Relaxed structures from a DFT study of HN(CH3)2 adsorbed on Si-terminated IrSi(011) (axes b < a < c)

They can include metastable forms and reference structures, such as a clean host or a free molecule. Learned potentials proposed many of the starting structures, and made any amorphous part.

A slab (C2H7Ir48NSi48), relaxed in rev-vdW-DF2 with the first 48 atoms held:
106
Lattice="13.176 0 0 -5.5698 11.9409 0 0 0 25" pbc="T T F"
Si 6.923 2.416 6
Si -0.296 2.818 6
Si 2.237 5.401 6
Si 8.194 5.803 6
Si -2.449 8.386 6
Si 3.507 8.788 6
Si 6.04 11.371 6
Si -1.179 11.774 6
Ir 0.398 0.6 6.788
Ir 4.62 2.107 6.788
Ir 8.888 3.585 6.788
Ir -0.066 5.092 6.788
Ir 4.201 6.571 6.788
Ir 8.423 8.078 6.788
Ir -0.485 9.556 6.788
Ir 3.737 11.063 6.788
Ir 6.696 0.194 7.05
Ir 10.963 1.672 7.05
Ir 2.009 3.179 7.05
Ir 6.277 4.657 7.05
Ir -2.677 6.164 7.05
Ir 1.59 7.643 7.05
Ir 5.812 9.15 7.05
Ir -3.096 10.628 7.05
Si 2.703 0.961 7.837
Si 8.66 1.364 7.837
Si 11.193 3.947 7.837
Si 3.973 4.349 7.837
Si 6.506 6.932 7.837
Si -0.713 7.334 7.837
Si 1.82 9.917 7.837
Si 7.777 10.319 7.837
Si 12.434 0.724 8.916
Si 5.215 1.126 8.916
Si 7.747 3.709 8.916
Si 0.528 4.111 8.916
Si 3.061 6.694 8.916
Si 9.018 7.096 8.916
Si -1.625 9.68 8.916
Si 4.331 10.082 8.916
Ir 10.131 0.415 9.704
Ir 1.222 1.894 9.704
Ir 5.444 3.401 9.704
Ir 9.712 4.879 9.704
Ir 0.758 6.386 9.704
Ir 5.025 7.864 9.704
Ir -3.929 9.371 9.704
Ir 0.339 10.849 9.704
Ir 7.523 1.508 9.914
Ir -1.371 2.98 9.898
Ir 2.838 4.49 9.914
Ir 7.115 5.962 9.912
Ir -1.848 7.475 9.915
Ir 2.427 8.946 9.912
Ir 6.642 10.462 9.914
Ir -2.259 11.934 9.914
Si 3.508 2.275 10.748
Si 9.514 2.652 10.72
Si -1.175 5.259 10.746
Si 4.82 5.637 10.743
Si 7.316 8.244 10.744
Si 0.133 8.622 10.749
Si 2.625 11.234 10.732
Si -4.554 11.609 10.742
Si 0.121 2.15 11.878
Si 6.128 2.494 11.88
Si 8.606 5.134 11.886
Si 1.455 5.49 11.886
Si 3.916 8.11 11.88
Si -3.229 8.47 11.884
Si -0.773 11.101 11.886
Si 5.241 11.462 11.902
Ir 10.987 1.862 12.544
Ir 6.852 0.282 12.586
Ir 2.165 3.278 12.606
Ir 6.299 4.835 12.586
Ir -2.527 6.255 12.603
Ir 1.61 7.827 12.599
Ir 5.965 9.246 12.595
Ir -3.08 10.812 12.588
Ir 4.198 1.35 12.81
Ir 8.362 2.863 12.763
Ir -0.485 4.335 12.804
Ir 3.694 5.871 12.807
Ir 8.006 7.322 12.807
Ir -0.998 8.859 12.808
Ir 3.312 10.3 12.77
Ir 7.487 11.843 12.807
Si 1.86 1.061 13.418
Si 4.418 3.634 13.417
Si 10.346 4.023 13.409
Si -0.271 6.616 13.409
Si 5.672 7.03 13.412
Si 8.219 9.608 13.41
Si 0.982 10.022 13.424
Si 9.095 0.651 13.48
N 9.389 0.718 15.424
H 5.341 11.188 15.432
H 10.09 1.473 15.479
H 7.818 2.1 15.745
H 3.711 10.592 15.843
H 7.383 0.389 15.998
C 4.42 11.419 15.983
C 8.165 1.143 16.157
H 4.634 11.558 17.053
H 8.388 1.243 17.229

A slab (C2H7Ir48NSi48), relaxed in rev-vdW-DF2 with the first 48 atoms held:
106
Lattice="13.176 0 0 -5.5698 11.9409 0 0 0 25" pbc="T T F"
Si 6.923 2.416 6
Si -0.296 2.818 6
Si 2.237 5.401 6
Si 8.194 5.803 6
Si -2.449 8.386 6
Si 3.507 8.788 6
Si 6.04 11.371 6
Si -1.179 11.774 6
Ir 0.398 0.6 6.788
Ir 4.62 2.107 6.788
Ir 8.888 3.585 6.788
Ir -0.066 5.092 6.788
Ir 4.201 6.571 6.788
Ir 8.423 8.078 6.788
Ir -0.485 9.556 6.788
Ir 3.737 11.063 6.788
Ir 6.696 0.194 7.05
Ir 10.963 1.672 7.05
Ir 2.009 3.179 7.05
Ir 6.277 4.657 7.05
Ir -2.677 6.164 7.05
Ir 1.59 7.643 7.05
Ir 5.812 9.15 7.05
Ir -3.096 10.628 7.05
Si 2.703 0.961 7.837
Si 8.66 1.364 7.837
Si 11.193 3.947 7.837
Si 3.973 4.349 7.837
Si 6.506 6.932 7.837
Si -0.713 7.334 7.837
Si 1.82 9.917 7.837
Si 7.777 10.319 7.837
Si 12.434 0.724 8.916
Si 5.215 1.126 8.916
Si 7.747 3.709 8.916
Si 0.528 4.111 8.916
Si 3.061 6.694 8.916
Si 9.018 7.096 8.916
Si -1.625 9.68 8.916
Si 4.331 10.082 8.916
Ir 10.131 0.415 9.704
Ir 1.222 1.894 9.704
Ir 5.444 3.401 9.704
Ir 9.712 4.879 9.704
Ir 0.758 6.386 9.704
Ir 5.025 7.864 9.704
Ir -3.929 9.371 9.704
Ir 0.339 10.849 9.704
Ir 7.524 1.505 9.914
Ir -1.375 2.977 9.912
Ir 2.839 4.49 9.915
Ir 7.113 5.961 9.912
Ir -1.847 7.477 9.914
Ir 2.428 8.949 9.914
Ir 6.64 10.463 9.914
Ir -2.255 11.936 9.898
Si 3.512 2.274 10.746
Si 9.506 2.652 10.743
Si -1.174 5.259 10.744
Si 4.82 5.637 10.749
Si 7.312 8.248 10.732
Si 0.133 8.624 10.742
Si 2.624 11.231 10.748
Si -4.545 11.608 10.72
Si 0.117 2.149 11.886
Si 6.142 2.505 11.886
Si 8.602 5.126 11.88
Si 1.458 5.485 11.884
Si 3.914 8.117 11.886
Si -3.248 8.477 11.902
Si -0.762 11.106 11.878
Si 5.245 11.45 11.88
Ir -3.072 10.818 12.544
Ir 6.851 0.294 12.605
Ir 10.986 1.85 12.586
Ir 2.16 3.27 12.603
Ir 6.296 4.842 12.599
Ir -2.524 6.262 12.594
Ir 1.607 7.827 12.588
Ir 5.969 9.238 12.586
Ir 4.201 1.35 12.804
Ir 8.381 2.887 12.807
Ir -0.483 4.338 12.807
Ir 3.688 5.874 12.809
Ir 7.999 7.315 12.772
Ir -1.003 8.858 12.807
Ir 3.315 10.306 12.81
Ir 7.478 11.819 12.762
Si 9.105 0.65 13.417
Si 1.856 1.038 13.409
Si 4.416 3.631 13.409
Si 10.359 4.045 13.412
Si -0.271 6.623 13.41
Si 5.669 7.037 13.425
Si 0.977 10.017 13.418
Si 8.212 9.608 13.481
H -3.112 8.243 15.425
N 8.508 9.676 15.426
H -3.985 10.447 15.482
H 8.45 7.606 15.836
H 6.905 11.019 15.755
C 9.139 8.449 15.979
H 6.512 9.298 16.005
C 7.277 10.07 16.163
H -3.823 8.589 17.048
H 7.501 10.174 17.235

A slab (C2H7Ir48NSi48), relaxed in rev-vdW-DF2 with the first 48 atoms held:
106
Lattice="13.176 0 0 -5.5698 11.9409 0 0 0 25" pbc="T T F"
Si 6.923 2.416 6
Si -0.296 2.818 6
Si 2.237 5.401 6
Si 8.194 5.803 6
Si -2.449 8.386 6
Si 3.507 8.788 6
Si 6.04 11.371 6
Si -1.179 11.774 6
Ir 0.398 0.6 6.788
Ir 4.62 2.107 6.788
Ir 8.888 3.585 6.788
Ir -0.066 5.092 6.788
Ir 4.201 6.571 6.788
Ir 8.423 8.078 6.788
Ir -0.485 9.556 6.788
Ir 3.737 11.063 6.788
Ir 6.696 0.194 7.05
Ir 10.963 1.672 7.05
Ir 2.009 3.179 7.05
Ir 6.277 4.657 7.05
Ir -2.677 6.164 7.05
Ir 1.59 7.643 7.05
Ir 5.812 9.15 7.05
Ir -3.096 10.628 7.05
Si 2.703 0.961 7.837
Si 8.66 1.364 7.837
Si 11.193 3.947 7.837
Si 3.973 4.349 7.837
Si 6.506 6.932 7.837
Si -0.713 7.334 7.837
Si 1.82 9.917 7.837
Si 7.777 10.319 7.837
Si 12.434 0.724 8.916
Si 5.215 1.126 8.916
Si 7.747 3.709 8.916
Si 0.528 4.111 8.916
Si 3.061 6.694 8.916
Si 9.018 7.096 8.916
Si -1.625 9.68 8.916
Si 4.331 10.082 8.916
Ir 10.131 0.415 9.704
Ir 1.222 1.894 9.704
Ir 5.444 3.401 9.704
Ir 9.712 4.879 9.704
Ir 0.758 6.386 9.704
Ir 5.025 7.864 9.704
Ir -3.929 9.371 9.704
Ir 0.339 10.849 9.704
Ir 7.526 1.505 9.915
Ir -1.376 2.976 9.912
Ir 2.839 4.491 9.914
Ir 7.115 5.964 9.914
Ir -1.85 7.478 9.911
Ir 2.43 8.95 9.903
Ir 6.641 10.461 9.913
Ir -2.258 11.933 9.912
Si 3.512 2.274 10.746
Si -1.177 5.265 10.727
Si 4.82 5.638 10.741
Si 7.312 8.246 10.746
Si 0.142 8.62 10.728
Si 2.629 11.23 10.746
Si -4.553 11.607 10.744
Si 9.507 2.651 10.751
Si 0.116 2.136 11.88
Si 6.147 2.502 11.884
Si 8.602 5.13 11.886
Si 1.438 5.496 11.902
Si 3.917 8.121 11.88
Si -3.24 8.469 11.879
Si -0.766 11.107 11.885
Si 5.26 11.462 11.886
Ir 6.849 0.289 12.603
Ir 10.985 1.857 12.601
Ir 2.163 3.278 12.601
Ir 6.295 4.843 12.589
Ir -2.518 6.255 12.578
Ir 1.609 7.833 12.566
Ir 5.968 9.248 12.601
Ir -3.072 10.807 12.588
Ir 4.205 1.354 12.808
Ir 8.379 2.892 12.811
Ir -0.487 4.323 12.761
Ir 3.686 5.874 12.802
Ir 8.005 7.32 12.808
Ir -1.008 8.841 12.771
Ir 3.319 10.307 12.805
Ir 7.499 11.841 12.809
Si 9.105 0.647 13.41
Si 1.871 1.061 13.414
Si 4.418 3.638 13.41
Si 10.363 4.056 13.429
Si 5.665 7.033 13.414
Si 8.223 9.604 13.416
Si 0.976 10.002 13.41
Si -0.282 6.621 13.486
H 1.693 5.493 15.449
N -0.206 6.426 15.442
H -0.67 5.512 15.561
H 1.713 7.252 15.749
H -2.031 7.447 15.756
C 1.183 6.316 15.967
H -0.561 8.444 15.952
C -1.006 7.46 16.151
H 1.157 6.131 17.051
H -1.007 7.257 17.232

A slab (C2H7Ir48NSi48), relaxed in rev-vdW-DF2 with the first 48 atoms held:
106
Lattice="13.176 0 0 -5.5698 11.9409 0 0 0 25" pbc="T T F"
Si 6.923 2.416 6
Si -0.296 2.818 6
Si 2.237 5.401 6
Si 8.194 5.803 6
Si -2.449 8.386 6
Si 3.507 8.788 6
Si 6.04 11.371 6
Si -1.179 11.774 6
Ir 0.398 0.6 6.788
Ir 4.62 2.107 6.788
Ir 8.888 3.585 6.788
Ir -0.066 5.092 6.788
Ir 4.201 6.571 6.788
Ir 8.423 8.078 6.788
Ir -0.485 9.556 6.788
Ir 3.737 11.063 6.788
Ir 6.696 0.194 7.05
Ir 10.963 1.672 7.05
Ir 2.009 3.179 7.05
Ir 6.277 4.657 7.05
Ir -2.677 6.164 7.05
Ir 1.59 7.643 7.05
Ir 5.812 9.15 7.05
Ir -3.096 10.628 7.05
Si 2.703 0.961 7.837
Si 8.66 1.364 7.837
Si 11.193 3.947 7.837
Si 3.973 4.349 7.837
Si 6.506 6.932 7.837
Si -0.713 7.334 7.837
Si 1.82 9.917 7.837
Si 7.777 10.319 7.837
Si 12.434 0.724 8.916
Si 5.215 1.126 8.916
Si 7.747 3.709 8.916
Si 0.528 4.111 8.916
Si 3.061 6.694 8.916
Si 9.018 7.096 8.916
Si -1.625 9.68 8.916
Si 4.331 10.082 8.916
Ir 10.131 0.415 9.704
Ir 1.222 1.894 9.704
Ir 5.444 3.401 9.704
Ir 9.712 4.879 9.704
Ir 0.758 6.386 9.704
Ir 5.025 7.864 9.704
Ir -3.929 9.371 9.704
Ir 0.339 10.849 9.704
Ir 7.525 1.504 9.915
Ir -1.376 2.976 9.913
Ir 2.839 4.491 9.914
Ir 7.114 5.964 9.913
Ir -1.85 7.478 9.913
Ir 2.431 8.95 9.898
Ir 6.641 10.46 9.914
Ir -2.258 11.933 9.912
Si 3.513 2.273 10.743
Si 9.506 2.652 10.749
Si -1.177 5.263 10.732
Si 4.82 5.638 10.741
Si 7.311 8.245 10.747
Si 0.141 8.623 10.721
Si 2.628 11.229 10.746
Si -4.554 11.608 10.743
Si 0.112 2.139 11.88
Si 6.144 2.498 11.884
Si 8.6 5.13 11.886
Si 1.437 5.491 11.902
Si 3.922 8.12 11.878
Si -3.246 8.464 11.879
Si -0.768 11.102 11.886
Si 5.257 11.459 11.886
Ir 1.612 7.831 12.544
Ir 6.846 0.283 12.602
Ir 10.982 1.855 12.598
Ir 2.161 3.274 12.593
Ir 6.293 4.84 12.587
Ir -2.522 6.251 12.582
Ir 5.967 9.248 12.605
Ir -3.074 10.804 12.585
Ir 4.202 1.351 12.806
Ir 8.374 2.887 12.808
Ir -0.492 4.329 12.772
Ir 3.683 5.871 12.805
Ir 8 7.319 12.81
Ir -1.013 8.832 12.763
Ir 3.317 10.304 12.804
Ir 7.497 11.841 12.807
Si 9.102 0.644 13.409
Si 1.869 1.058 13.412
Si 4.415 3.636 13.409
Si 10.355 4.05 13.423
Si 5.662 7.03 13.417
Si 8.22 9.604 13.417
Si 0.971 9.992 13.411
Si -0.279 6.621 13.483
H 1.743 5.48 15.384
N 0.004 6.686 15.427
H 0.578 7.54 15.505
H 0.232 4.616 15.776
H -1.773 7.777 15.79
C 0.8 5.54 15.945
H -1.907 6.014 16.02
C -1.263 6.887 16.181
H 0.998 5.679 17.018
H -1.044 7.007 17.252
